Relaxed structures from a DFT study of the reaction Si-O + H2S → Si-SH + H-O of one molecule with one Si-O bond in amorphous SiO2

They can include metastable forms, forms that only their symmetry keeps from distorting, and reference structures, such as a clean host or a free molecule. Many lattices were held, and may come from another functional. Learned potentials proposed many of the starting structures, and made any amorphous part.

A cell of the film with the gas or its products, at a minimum along the reaction's path (2 H, 72 O, 1 S and 36 Si atoms), relaxed in r2SCAN+rVV10:
111
Lattice="11.5768 0.2785 -0.1733 0.2785 11.6497 -0.3982 -0.1733 -0.3982 12.0152" pbc="T T T"
O 3.861 11.724 -0.418
O 2.891 7.297 -0.096
Si 1.283 7.006 0.002
O 5.176 8.797 -0.046
Si 5.251 3.183 0.143
O 0.359 8.35 0.086
Si 11.19 0.389 0.242
Si 0.282 3.076 0.61
H 6.449 11.148 0.569
S 7.783 11.056 0.68
Si 3.849 8.312 0.758
O 2.928 9.661 0.834
O 10.858 10.875 0.787
O 11.464 1.846 0.884
O 4.228 4.212 0.886
O 9.483 8.45 0.96
Si 10.904 9.27 1.001
H 7.657 0.737 1.136
O 1.782 3.335 1.135
O 10.863 4.429 1.091
O 5.728 2.114 1.286
O 1.093 6.329 1.44
Si 3.074 3.796 1.964
O 7.107 7.528 2.01
O 4.413 7.672 2.143
O 9.284 6.122 2.224
Si 8.717 7.629 2.159
Si 10.439 5.047 2.51
O 11.362 9.149 2.558
Si 5.085 1.824 2.776
O 3.642 2.557 2.832
O 2.715 5.004 2.976
Si 1.473 6.044 2.971
Si 5.827 7.889 2.956
O 4.811 0.272 3.165
O 5.947 9.465 3.252
O 9.929 3.805 3.368
O 0.098 5.399 3.539
O 9.067 8.372 3.57
O 6.113 2.532 3.792
O 1.858 7.367 3.799
Si 10.416 9.214 3.882
Si 5.466 10.835 3.924
O 5.882 6.999 4.316
O 9.99 10.717 4.253
O 9.326 1.679 4.618
O 6.664 11.513 4.743
Si 9.476 3.282 4.795
O 11.3 8.536 5.048
O 4.31 10.436 4.979
Si 6.503 3.322 5.138
O 8.005 3.91 5.069
Si 1.306 7.923 5.223
O 5.497 4.567 5.359
Si 9.588 0.386 5.543
O 2.092 9.265 5.626
Si 5.63 6.156 5.684
O 10.533 3.701 5.969
Si 3.263 10.219 6.182
O 1.563 6.718 6.262
O 4.24 6.701 6.314
O 10.945 0.636 6.382
O 6.463 2.245 6.351
Si 6.791 0.664 6.467
O 8.369 0.322 6.626
O 6.824 6.296 6.782
O 2.434 0.038 6.945
Si 2.872 6.372 7.129
O 2.841 4.819 7.493
Si 10.246 3.918 7.569
O 9.002 4.918 7.569
O 3.829 9.563 7.564
O 5.951 0.139 7.742
Si 10.904 1.126 7.927
O 3.252 2.338 7.971
Si 7.837 5.919 7.995
O 9.927 2.419 8.136
Si 2.358 1.016 8.215
O 10.664 11.487 8.345
O 7.149 9.559 8.412
O 0.806 1.356 8.497
O 11.424 4.54 8.501
O 2.773 7.3 8.452
O 8.53 7.3 8.489
Si 3.277 3.8 8.657
Si 6.762 11.102 8.7
Si 3.595 8.626 8.875
O 4.717 4.217 9.235
O 7.123 5.134 9.22
Si 8.125 8.619 9.316
O 5.045 8.118 9.36
O 2.917 0.291 9.534
Si 9.57 11.176 9.49
O 7.846 0.186 9.577
O 9.405 9.556 9.685
O 5.627 11.233 9.832
O 2.198 3.853 9.852
Si 0.638 4.18 10.093
O 2.813 9.318 10.116
Si 5.903 4.747 10.192
O 7.305 8.117 10.633
Si 4.027 0.389 10.686
Si 5.755 7.681 10.742
O 0.584 5.625 10.852
O 4.324 1.931 11.009
O 0.046 2.984 11.029
O 5.534 6.101 10.988
O 9.867 0.268 11.18
O 6.207 3.633 11.352
O 1.098 10.808 11.404
Si 2.562 10.159 11.493

A cell of the film with the gas or its products, at a minimum along the reaction's path (2 H, 72 O, 1 S and 36 Si atoms), relaxed in r2SCAN+rVV10:
111
Lattice="11.5768 0.2785 -0.1733 0.2785 11.6497 -0.3982 -0.1733 -0.3982 12.0152" pbc="T T T"
O 2.872 7.301 -0.069
O 3.569 0.092 -0.015
Si 1.263 7.021 0.015
O 5.164 8.791 -0.049
Si 5.273 3.187 0.136
O 0.342 8.369 0.104
Si 11.194 0.41 0.235
H 8.068 10.106 0.542
H 6.405 11.074 0.532
Si 0.305 3.092 0.604
S 7.701 11.388 0.686
Si 3.841 8.32 0.768
O 2.927 9.673 0.838
O 10.843 10.909 0.784
O 11.514 1.856 0.876
O 4.258 4.231 0.872
O 9.45 8.534 0.978
Si 10.902 9.31 1.017
O 1.804 3.374 1.118
O 10.868 4.414 1.103
O 5.73 2.118 1.283
O 1.049 6.339 1.447
Si 3.098 3.828 1.948
O 7.111 7.542 2.018
O 9.334 6.175 2.175
O 4.415 7.688 2.152
Si 8.719 7.658 2.167
Si 10.443 5.062 2.506
O 11.348 9.188 2.575
Si 5.094 1.849 2.776
O 3.655 2.594 2.829
O 2.737 5.045 2.949
Si 1.469 6.051 2.969
Si 5.829 7.914 2.959
O 4.797 0.306 3.186
O 5.949 9.495 3.233
O 9.853 3.871 3.376
O 0.114 5.374 3.549
O 9.065 8.378 3.588
O 6.124 2.565 3.785
O 1.84 7.383 3.791
Si 10.406 9.233 3.906
Si 5.463 10.855 3.924
O 5.891 7.039 4.327
O 9.958 10.724 4.289
O 9.357 1.698 4.591
Si 9.467 3.3 4.803
O 6.666 11.514 4.753
O 4.309 10.441 4.978
Si 6.481 3.338 5.149
O 7.996 3.891 5.144
O 11.299 8.547 5.06
Si 1.305 7.933 5.224
O 5.496 4.602 5.35
Si 9.577 0.42 5.544
O 2.093 9.274 5.628
Si 5.639 6.186 5.69
O 10.542 3.718 5.963
Si 3.264 10.23 6.183
O 1.574 6.724 6.253
O 4.252 6.731 6.324
O 10.935 0.658 6.384
O 6.372 2.256 6.351
Si 6.763 0.69 6.471
O 8.352 0.405 6.624
O 6.84 6.316 6.782
O 2.434 0.049 6.948
Si 2.881 6.387 7.128
O 2.861 4.833 7.488
Si 10.265 3.944 7.563
O 9.04 4.967 7.569
O 3.831 9.574 7.565
O 5.938 0.15 7.748
Si 10.893 1.145 7.93
O 3.237 2.351 7.978
Si 7.854 5.941 7.996
O 9.933 2.451 8.139
Si 2.351 1.025 8.22
O 10.634 11.505 8.334
O 7.151 9.577 8.412
O 0.799 1.356 8.507
O 11.453 4.556 8.49
O 2.768 7.314 8.451
O 8.531 7.325 8.507
Si 3.287 3.816 8.657
Si 6.752 11.118 8.706
Si 3.599 8.635 8.874
O 4.736 4.218 9.224
O 7.142 5.137 9.209
Si 8.121 8.645 9.326
O 5.049 8.117 9.354
O 2.913 0.301 9.537
Si 9.555 11.211 9.498
O 7.83 0.213 9.583
O 9.387 9.592 9.72
O 5.611 11.225 9.834
O 2.216 3.896 9.86
Si 0.651 4.206 10.092
O 2.825 9.323 10.121
Si 5.922 4.746 10.182
O 7.297 8.151 10.646
Si 4.023 0.398 10.689
Si 5.751 7.684 10.74
O 0.573 5.65 10.852
O 4.335 1.939 11.004
O 0.06 3.008 11.025
O 5.553 6.102 10.978
O 9.881 0.31 11.169
O 6.229 3.632 11.339
O 1.087 10.793 11.394
Si 2.561 10.167 11.494

A cell of the film with the gas or its products, at a minimum along the reaction's path (2 H, 72 O, 1 S and 36 Si atoms), relaxed in r2SCAN+rVV10:
111
Lattice="11.5768 0.2785 -0.1733 0.2785 11.6497 -0.3982 -0.1733 -0.3982 12.0152" pbc="T T T"
O 2.883 7.313 -0.128
Si 1.3 6.947 0.026
O 5.188 8.795 -0.048
Si 5.526 3.442 0.067
O 0.318 8.254 0.15
Si 11.16 0.393 0.329
Si 0.331 3.062 0.542
Si 3.843 8.309 0.735
O 4.345 4.244 0.849
O 11.458 1.873 0.909
H 7.49 2.776 0.943
O 2.934 9.663 0.871
O 10.872 10.855 0.872
O 1.871 3.293 0.952
O 10.927 4.427 1.035
O 9.406 8.533 0.998
Si 10.888 9.243 1.045
O 6.612 3.073 1.211
H 5.909 10.842 1.333
O 1.227 6.235 1.459
S 6.272 0.369 1.659
Si 3.186 3.635 1.819
O 7.095 7.5 2.033
O 4.394 7.63 2.1
O 9.363 6.142 2.173
Si 8.705 7.617 2.171
O 3.737 2.246 2.435
Si 10.464 5.003 2.463
O 11.359 9.056 2.591
Si 5.783 7.841 2.942
Si 4.97 1.367 3.015
O 2.759 4.732 2.952
Si 1.565 5.841 2.977
O 9.87 3.767 3.281
O 5.86 9.417 3.296
O 0.152 5.25 3.516
O 9.042 8.322 3.605
O 4.295 0.146 3.877
O 5.855 2.404 3.888
O 1.941 7.124 3.878
Si 10.414 9.123 3.921
O 5.774 6.911 4.258
Si 5.394 10.623 4.254
O 10.025 10.623 4.336
O 9.436 1.586 4.572
Si 9.468 3.201 4.716
O 6.697 11.352 4.854
O 7.961 3.742 4.966
O 11.31 8.376 5.031
Si 6.439 3.224 5.138
Si 1.342 7.917 5.165
O 2.007 9.391 5.274
O 5.532 4.528 5.436
O 4.533 9.971 5.443
Si 9.647 0.334 5.569
Si 5.677 6.129 5.67
O 10.513 3.667 5.891
Si 3.124 10.097 6.203
O 11.001 0.565 6.421
O 6.461 2.178 6.374
O 1.701 7.033 6.446
Si 6.822 0.613 6.515
O 7.021 6.401 6.545
O 4.362 6.658 6.46
O 8.417 0.338 6.644
O 2.534 -0.003 6.895
Si 2.943 6.376 7.203
O 2.662 4.802 7.295
Si 10.295 3.9 7.501
O 9.056 4.91 7.517
O 3.193 9.37 7.631
O 5.981 0.155 7.815
O 3.221 2.346 7.763
Si 7.938 6.004 7.82
Si 10.994 1.088 7.956
O 10.041 2.405 8.111
Si 2.476 0.978 8.17
O 7.252 9.577 8.34
Si 3.2 3.803 8.436
O 11.464 4.543 8.437
O 8.654 7.342 8.4
O 10.734 11.494 8.431
O 0.919 1.229 8.538
O 2.943 7.016 8.699
Si 6.827 11.09 8.735
O 4.663 4.29 8.881
O 7.043 5.32 8.956
Si 3.396 8.547 8.987
O 4.967 8.52 9.346
Si 8.189 8.62 9.258
O 3.208 0.417 9.485
Si 9.614 11.174 9.54
O 7.906 0.19 9.597
O 2.227 3.815 9.729
O 9.438 9.553 9.732
Si 5.777 4.935 9.84
O 5.764 11.166 9.934
Si 0.673 4.152 10.036
O 2.575 9.209 10.203
O 7.278 8.13 10.523
O 5.311 6.268 10.607
Si 5.691 7.832 10.617
Si 4.192 0.384 10.765
O 0.626 5.565 10.858
O 0.059 2.947 10.954
O 6.17 3.888 10.985
O 9.817 0.243 11.279
O 4.633 1.839 11.27
Si 2.502 10.147 11.529
O 1.06 10.832 11.476
O 3.651 11.277 11.525

A cell of the film after the reaction (2 H, 72 O, 1 S and 36 Si atoms), relaxed in r2SCAN+rVV10:
111
Lattice="11.5768 0.2785 -0.1733 0.2785 11.6497 -0.3982 -0.1733 -0.3982 12.0152" pbc="T T T"
O 2.883 7.318 -0.129
Si 1.303 6.944 0.027
O 5.191 8.791 -0.048
Si 5.509 3.454 0.061
O 0.316 8.247 0.153
Si 11.153 0.39 0.333
Si 0.323 3.057 0.55
Si 3.844 8.312 0.734
O 4.319 4.258 0.825
O 11.441 1.87 0.916
O 2.936 9.668 0.868
O 10.866 10.848 0.871
H 7.467 2.811 0.966
O 1.859 3.28 0.976
O 10.918 4.427 1.034
O 9.403 8.523 0.998
Si 10.884 9.236 1.045
O 6.58 3.089 1.222
H 5.968 10.83 1.361
O 1.234 6.229 1.458
S 6.291 0.376 1.646
Si 3.183 3.639 1.818
O 7.092 7.493 2.033
O 4.391 7.636 2.102
O 9.358 6.136 2.183
Si 8.701 7.612 2.174
O 3.764 2.259 2.424
Si 10.463 4.999 2.466
O 11.354 9.052 2.592
Si 5.782 7.842 2.942
Si 4.99 1.371 3.006
O 2.763 4.732 2.957
Si 1.567 5.84 2.979
O 9.876 3.761 3.286
O 5.868 9.419 3.292
O 0.153 5.247 3.514
O 9.036 8.322 3.605
O 4.306 0.148 3.858
O 5.872 2.398 3.893
O 1.938 7.124 3.879
Si 10.41 9.12 3.923
Si 5.394 10.626 4.246
O 5.77 6.914 4.261
O 10.024 10.62 4.339
O 9.434 1.584 4.579
Si 9.473 3.198 4.722
O 6.693 11.354 4.855
O 7.968 3.745 4.975
O 11.304 8.368 5.031
Si 6.447 3.224 5.143
Si 1.338 7.916 5.165
O 1.996 9.393 5.273
O 5.535 4.527 5.434
O 4.522 9.972 5.425
Si 9.645 0.33 5.572
Si 5.678 6.128 5.67
O 10.52 3.662 5.895
Si 3.119 10.099 6.196
O 11 0.561 6.424
O 6.466 2.18 6.381
O 1.702 7.035 6.446
Si 6.821 0.613 6.517
O 7.025 6.398 6.542
O 4.364 6.654 6.464
O 8.415 0.332 6.646
O 2.532 -0.001 6.887
Si 2.944 6.379 7.206
O 2.658 4.806 7.301
Si 10.3 3.896 7.505
O 9.064 4.91 7.518
O 3.194 9.373 7.624
O 5.976 0.154 7.815
O 3.217 2.347 7.756
Si 7.942 6.002 7.818
Si 10.996 1.084 7.958
O 10.042 2.401 8.114
Si 2.477 0.978 8.165
O 7.25 9.576 8.339
Si 3.201 3.801 8.435
O 11.469 4.536 8.442
O 8.655 7.341 8.397
O 10.738 11.491 8.434
O 0.921 1.225 8.539
O 2.943 7.024 8.699
Si 6.827 11.089 8.734
O 4.668 4.283 8.874
O 7.047 5.315 8.953
Si 3.394 8.557 8.984
O 4.964 8.534 9.348
Si 8.188 8.618 9.256
O 3.215 0.416 9.476
Si 9.614 11.171 9.538
O 7.908 0.189 9.59
O 2.232 3.809 9.732
O 9.437 9.551 9.731
Si 5.778 4.935 9.833
O 5.769 11.171 9.937
Si 0.678 4.146 10.041
O 2.57 9.219 10.198
O 7.276 8.126 10.518
O 5.304 6.271 10.589
Si 5.688 7.834 10.611
Si 4.193 0.387 10.76
O 0.631 5.56 10.86
O 0.065 2.941 10.961
O 6.168 3.895 10.986
O 9.813 0.239 11.28
O 4.63 1.844 11.262
Si 2.501 10.153 11.527
O 1.058 10.836 11.483
O 3.648 11.284 11.521

A cell of the film with the gas or its products, at a minimum along the reaction's path (2 H, 72 O, 1 S and 36 Si atoms), relaxed in r2SCAN+rVV10:
111
Lattice="11.3752 -0.1831 0.0838 -0.1831 11.777 0.3769 0.0838 0.3769 11.9592" pbc="T T T"
Si 6.584 1.908 0.33
O 2.432 0.167 0.428
Si 2.956 10.506 0.578
O 10.943 10.872 0.701
Si 1.824 1.628 0.772
O 5.28 1.703 1.267
O 7.762 2.481 1.251
Si 3.972 5.643 1.381
O 0.387 1.725 1.501
O 4.623 4.208 1.712
O 2.821 2.34 1.823
Si 9.731 5.674 1.818
O 5.06 6.716 1.882
O 9.207 9.64 1.995
O 3.55 9.958 1.961
O -0.073 5.672 2.077
O 2.553 5.842 2.104
Si 4.351 2.687 2.163
Si 10.658 10.311 2.205
O 8.887 4.457 2.461
O 9.214 7.031 2.474
O 6.94 8.412 2.462
O 0.352 9.388 2.625
Si 8.348 2.956 2.667
Si 8.522 8.428 2.778
Si 10.98 1.271 2.966
O 9.53 1.93 2.996
Si 1.23 5.85 3.017
Si 5.751 7.503 3.083
O 10.644 11.437 3.376
Si 3.807 9.765 3.523
O 4.667 2.552 3.749
O 4.661 8.429 3.814
O 7.258 2.866 3.864
O 1.168 7.234 3.857
Si 0.989 8.833 4.015
O 0.408 2.091 4.137
O 1.327 4.601 4.05
O 4.672 11.02 4.061
O 6.367 6.51 4.204
O 8.831 8.726 4.324
O 2.397 9.59 4.285
Si 5.956 2.415 4.732
Si 0.42 3.543 4.864
O 10.289 3.971 5.059
O 7.151 10.571 5.116
O 6.014 0.906 5.301
O 0.063 9.168 5.277
O 8.652 6.057 5.397
Si 5.649 11.124 5.351
Si 7.142 6.632 5.621
Si 8.085 9.355 5.593
O 5.861 3.309 6.079
Si 9.455 4.851 6.123
O 7.169 8.15 6.173
O 0.987 3.332 6.358
O 5.017 10.179 6.499
O 9.241 9.805 6.625
O 8.34 3.917 6.838
O 6.428 5.745 6.76
Si 10.803 9.372 6.782
Si 6.753 4.189 7.097
O 10.486 5.478 7.191
O 2.75 11.115 7.246
O 3.029 8.496 7.441
O 0.159 10.821 7.363
Si 3.807 9.931 7.524
Si 0.647 2.577 7.727
O 10.889 8.077 7.74
O 1.561 1.263 7.885
O 10.457 1.878 7.907
O 1.413 6.481 8.046
Si 1.436 11.443 8.129
Si 11.177 6.547 8.182
H 8.196 7.242 8.539
Si 2.571 7.459 8.619
O 6.477 3.959 8.661
H 8.492 9.135 8.724
O 0.887 3.569 8.986
O 4.369 10.02 9.014
O 3.89 6.716 9.187
Si 9.959 1.22 9.304
O 8.374 0.913 9.403
S 7.82 8.194 9.404
O 10.521 6.379 9.642
O 1.638 10.765 9.584
O 1.856 8.188 9.888
O 10.569 11.609 9.973
Si 6.888 4.532 10.125
O 8.499 4.779 10.247
O 6.489 10.678 10.287
O 6.112 5.934 10.401
Si 5.057 9.964 10.448
O 10.464 2.15 10.536
Si 0.37 3.339 10.515
Si 4.771 6.839 10.549
Si 1.283 9.523 10.56
Si 9.874 5.47 10.805
O 5.092 8.402 10.911
O 11.051 9.283 10.927
Si 7.544 11.695 10.918
O 6.391 3.383 11.143
O 11.09 4.474 11.232
Si 10.317 10.688 11.292
O 1.652 2.813 11.351
O 8.717 10.728 11.483
O 4.256 10.924 11.479
O 7.074 0.847 11.682
O 3.878 6.223 11.753
O 1.996 9.779 11.984
O 9.544 6.223 12.191

A cell of the film with the gas or its products, at a minimum along the reaction's path (2 H, 72 O, 1 S and 36 Si atoms), relaxed in r2SCAN+rVV10:
111
Lattice="11.3752 -0.1831 0.0838 -0.1831 11.777 0.3769 0.0838 0.3769 11.9592" pbc="T T T"
O 2.444 0.166 0.441
Si 6.603 1.891 0.354
Si 2.96 10.501 0.589
O 10.928 10.867 0.721
Si 1.845 1.627 0.8
O 5.3 1.694 1.296
O 7.774 2.486 1.27
Si 3.968 5.642 1.397
O 0.409 1.717 1.53
O 4.628 4.204 1.702
Si 9.724 5.695 1.82
O 2.841 2.326 1.858
O 5.05 6.715 1.911
O 9.172 9.671 2.025
O 3.551 9.947 1.97
O 2.547 5.822 2.122
Si 4.372 2.688 2.182
O 11.293 5.527 2.172
Si 10.636 10.316 2.228
O 8.891 4.473 2.464
O 9.179 7.053 2.451
O 6.91 8.437 2.489
O 0.317 9.378 2.64
Si 8.362 2.969 2.683
Si 8.495 8.444 2.794
Si 10.992 1.275 2.99
O 9.551 1.95 3.005
Si 1.223 5.858 3.032
Si 5.731 7.512 3.11
O 10.641 11.442 3.4
Si 3.794 9.769 3.537
O 4.692 2.579 3.769
O 4.629 8.423 3.842
O 7.282 2.876 3.887
O 1.184 7.244 3.869
Si 0.978 8.84 4.027
O 1.301 4.609 4.065
O 4.671 11.017 4.072
O 0.409 2.092 4.169
O 6.364 6.527 4.225
O 8.824 8.709 4.342
O 2.375 9.62 4.287
Si 5.979 2.42 4.753
Si 0.407 3.55 4.89
O 10.273 3.967 5.09
O 7.153 10.564 5.123
O 6.025 0.903 5.299
O 0.054 9.164 5.293
O 8.641 6.058 5.412
Si 5.653 11.121 5.359
Si 7.134 6.635 5.645
Si 8.087 9.352 5.61
O 5.892 3.291 6.112
Si 9.456 4.87 6.153
O 7.166 8.155 6.203
O 0.986 3.349 6.381
O 5.023 10.181 6.513
O 9.241 9.798 6.643
O 6.397 5.741 6.76
Si 10.809 9.383 6.8
O 8.35 3.948 6.895
Si 6.758 4.201 7.128
O 10.512 5.512 7.184
O 2.753 11.107 7.252
O 0.155 10.851 7.356
O 3.039 8.485 7.452
Si 3.812 9.923 7.535
Si 0.662 2.586 7.75
O 10.933 8.109 7.781
O 1.576 1.27 7.89
O 10.47 1.895 7.942
O 1.42 6.479 8.08
Si 1.44 11.449 8.13
Si 11.183 6.565 8.201
Si 2.586 7.454 8.639
O 6.469 3.98 8.691
H 8.481 8.976 8.707
O 0.916 3.568 9.014
O 4.366 10.006 9.028
S 7.713 7.939 9.068
O 3.913 6.719 9.207
Si 9.975 1.238 9.339
O 8.391 0.929 9.444
O 1.633 10.761 9.582
O 10.521 6.38 9.659
O 1.88 8.19 9.91
O 10.582 11.623 9.999
Si 6.9 4.521 10.159
O 8.514 4.743 10.29
O 6.484 10.705 10.28
H 8.071 8.053 10.359
Si 0.399 3.347 10.544
O 6.123 5.918 10.475
Si 5.071 9.962 10.455
O 10.49 2.16 10.571
Si 4.786 6.84 10.576
Si 1.288 9.523 10.565
Si 9.889 5.457 10.815
O 5.138 8.401 10.922
O 11.051 9.28 10.927
Si 7.555 11.688 10.933
O 6.402 3.35 11.154
O 11.118 4.485 11.254
Si 10.323 10.687 11.302
O 1.678 2.825 11.385
O 8.719 10.684 11.466
O 4.259 10.909 11.491
O 7.106 0.823 11.726
O 3.867 6.25 11.774
O 1.984 9.79 11.994
O 9.547 6.236 12.186

A cell of the film after the reaction (2 H, 72 O, 1 S and 36 Si atoms), relaxed in r2SCAN+rVV10:
111
Lattice="11.3752 -0.1831 0.0838 -0.1831 11.777 0.3769 0.0838 0.3769 11.9592" pbc="T T T"
Si 6.402 2.167 0.249
O 2.404 0.151 0.42
Si 2.972 10.523 0.509
O 10.763 10.464 0.53
Si 1.809 1.629 0.723
O 5.176 1.85 1.249
O 7.709 2.384 1.155
O 0.307 1.734 1.316
Si 3.929 5.709 1.339
O 4.44 4.259 1.788
Si 9.657 5.616 1.797
O 2.718 2.301 1.881
O 2.435 5.935 1.909
O 3.601 9.921 1.857
O 5.001 6.723 1.962
O 9.033 9.657 2.142
Si 10.561 10.169 2.111
Si 4.232 2.731 2.22
O 11.21 5.592 2.225
O 8.961 6.954 2.32
O 8.886 4.343 2.418
Si 8.304 2.85 2.577
O 6.798 8.451 2.589
O 0.188 9.196 2.568
Si 10.948 1.219 2.802
Si 8.394 8.36 2.814
O 9.455 1.78 2.89
Si 1.212 5.887 2.966
Si 5.635 7.505 3.193
O 10.75 11.378 3.187
Si 3.742 9.775 3.446
O 4.617 2.551 3.788
O 7.217 2.815 3.779
O 1.324 4.584 3.936
O 1.258 7.227 3.879
O 4.483 8.402 3.866
O 0.353 2.098 3.961
Si 0.937 8.813 3.958
O 4.669 10.993 3.973
O 2.277 9.716 4.114
O 6.268 6.531 4.318
O 8.77 8.481 4.377
Si 5.956 2.365 4.702
Si 0.397 3.523 4.738
O 10.283 3.976 5.023
O 7.162 10.445 5.009
O 6.061 0.835 5.2
O 0.039 9.129 5.244
Si 5.684 11.06 5.237
O 8.599 5.985 5.43
Si 8.065 9.249 5.604
Si 7.105 6.586 5.706
O 5.921 3.206 6.088
Si 9.451 4.804 6.135
O 0.973 3.26 6.219
O 7.166 8.091 6.312
O 5.067 10.129 6.399
O 9.224 9.772 6.587
Si 10.779 9.35 6.745
O 6.409 5.651 6.814
O 8.37 3.853 6.883
Si 6.773 4.099 7.134
O 2.719 10.938 7.073
O 10.492 5.44 7.208
O 3.181 8.374 7.316
O 0.14 10.811 7.293
Si 3.857 9.855 7.402
Si 0.71 2.459 7.58
O 1.718 1.212 7.653
O 10.906 8.059 7.716
O 10.577 1.64 7.816
O 1.441 6.477 8.047
Si 1.472 11.393 7.981
Si 11.202 6.533 8.151
Si 2.671 7.419 8.534
O 6.466 3.902 8.708
O 0.991 3.443 8.836
O 4.367 10.092 8.897
O 3.965 6.675 9.142
Si 9.985 1.014 9.204
O 8.363 1.157 9.243
O 1.603 10.854 9.504
O 10.567 6.446 9.663
O 2.076 8.284 9.766
O 10.151 11.225 9.874
Si 6.911 4.683 10.069
O 8.543 4.766 10.106
O 6.494 10.885 10.145
O 6.294 6.179 10.177
H 10.864 8.161 10.339
Si 5.096 10.099 10.316
Si 7.548 0.321 10.399
O 10.752 1.817 10.401
Si 0.487 3.178 10.36
Si 1.389 9.562 10.439
Si 4.894 6.944 10.454
Si 9.924 5.364 10.718
O 5.212 8.524 10.742
O 11.181 9.018 10.694
O 11.098 4.295 10.987
O 6.577 1.304 11.204
S 8.589 8.703 11.178
O 1.775 2.824 11.283
O 6.294 3.88 11.324
Si 9.722 10.507 11.309
O 4.243 10.975 11.379
O 4.075 6.311 11.704
H 7.476 9.192 11.734
O 8.483 11.523 11.783
O 1.994 9.823 11.898
O 9.626 6.006 12.15

A cell of the film with the gas or its products, at a minimum along the reaction's path (2 H, 72 O, 1 S and 36 Si atoms), relaxed in r2SCAN+rVV10:
111
Lattice="11.5768 0.2785 -0.1733 0.2785 11.6497 -0.3982 -0.1733 -0.3982 12.0152" pbc="T T T"
O 2.838 7.294 -0.086
O 5.145 8.769 -0.085
O 3.534 0.092 -0.047
Si 1.225 7.033 0.003
Si 5.225 3.174 0.121
O 0.294 8.369 0.103
Si 11.247 0.403 0.176
Si 0.352 3.109 0.549
H 7.815 1.063 0.662
Si 3.824 8.309 0.737
O 2.919 9.665 0.804
O 10.905 10.955 0.783
O 0.123 1.557 0.925
O 4.306 4.258 0.923
O 1.842 3.476 1.029
O 9.373 8.684 0.951
Si 10.869 9.361 1.002
O 10.883 4.337 1.128
O 5.581 2.019 1.225
S 8.602 1.983 1.235
O 1.022 6.336 1.432
Si 3.095 3.866 1.946
O 9.408 6.265 2.005
O 7.1 7.519 1.971
O 4.399 7.682 2.124
Si 8.703 7.71 2.092
H 7.972 1.889 2.412
Si 10.423 5.103 2.456
O 11.306 9.197 2.562
Si 4.995 1.816 2.741
O 3.575 2.593 2.827
Si 5.824 7.905 2.912
O 2.719 5.071 2.956
Si 1.44 6.066 2.958
O 4.747 0.276 3.178
O 5.961 9.491 3.174
O 9.697 4.023 3.372
O 0.09 5.374 3.534
O 9.026 8.372 3.553
O 6.072 2.543 3.712
O 1.793 7.403 3.781
Si 10.355 9.242 3.884
Si 5.424 10.813 3.9
O 5.886 7.043 4.287
O 9.891 10.737 4.261
O 9.39 1.736 4.493
Si 9.417 3.337 4.774
O 6.614 11.472 4.752
O 4.27 10.35 4.927
O 11.245 8.562 5.047
Si 6.391 3.314 5.096
O 7.921 3.814 5.173
Si 1.249 7.935 5.218
O 5.432 4.601 5.255
Si 9.552 0.464 5.474
Si 5.594 6.176 5.631
O 2.037 9.265 5.655
O 10.504 3.744 5.921
O 1.518 6.712 6.234
O 4.2 6.73 6.242
Si 3.249 10.193 6.163
O 10.912 0.686 6.316
O 6.205 2.234 6.289
Si 6.704 0.703 6.438
O 8.312 0.518 6.54
O 6.777 6.27 6.747
O 2.467 0.035 6.909
Si 2.849 6.37 7.073
O 2.855 4.813 7.419
Si 10.243 3.962 7.526
O 9.008 4.971 7.533
O 3.848 9.542 7.533
O 5.941 0.171 7.754
Si 10.89 1.149 7.869
O 3.224 2.347 7.964
Si 7.804 5.924 7.96
O 9.945 2.461 8.102
Si 2.36 1.005 8.186
O 10.617 11.493 8.241
O 11.429 4.591 8.444
O 2.77 7.285 8.407
O 7.114 9.601 8.42
O 0.802 1.323 8.462
O 8.458 7.324 8.455
Si 3.267 3.822 8.618
Si 6.752 11.148 8.715
Si 3.62 8.591 8.836
O 4.709 4.234 9.193
O 7.122 5.107 9.181
O 5.065 8.057 9.316
Si 8.093 8.642 9.298
Si 9.583 11.186 9.436
O 2.934 0.268 9.49
O 7.849 0.208 9.592
O 9.385 9.572 9.656
O 2.188 3.942 9.808
O 5.648 11.31 9.876
Si 0.624 4.249 10.048
O 2.868 9.285 10.086
Si 5.904 4.724 10.161
O 7.294 8.159 10.635
Si 3.999 0.42 10.68
Si 5.756 7.66 10.723
O 0.536 5.684 10.821
O 4.223 1.982 10.985
O 0.036 3.054 10.982
O 5.574 6.078 10.977
O 9.931 0.275 11.101
O 6.189 3.587 11.301
O 1.078 10.708 11.284
Si 2.564 10.137 11.443
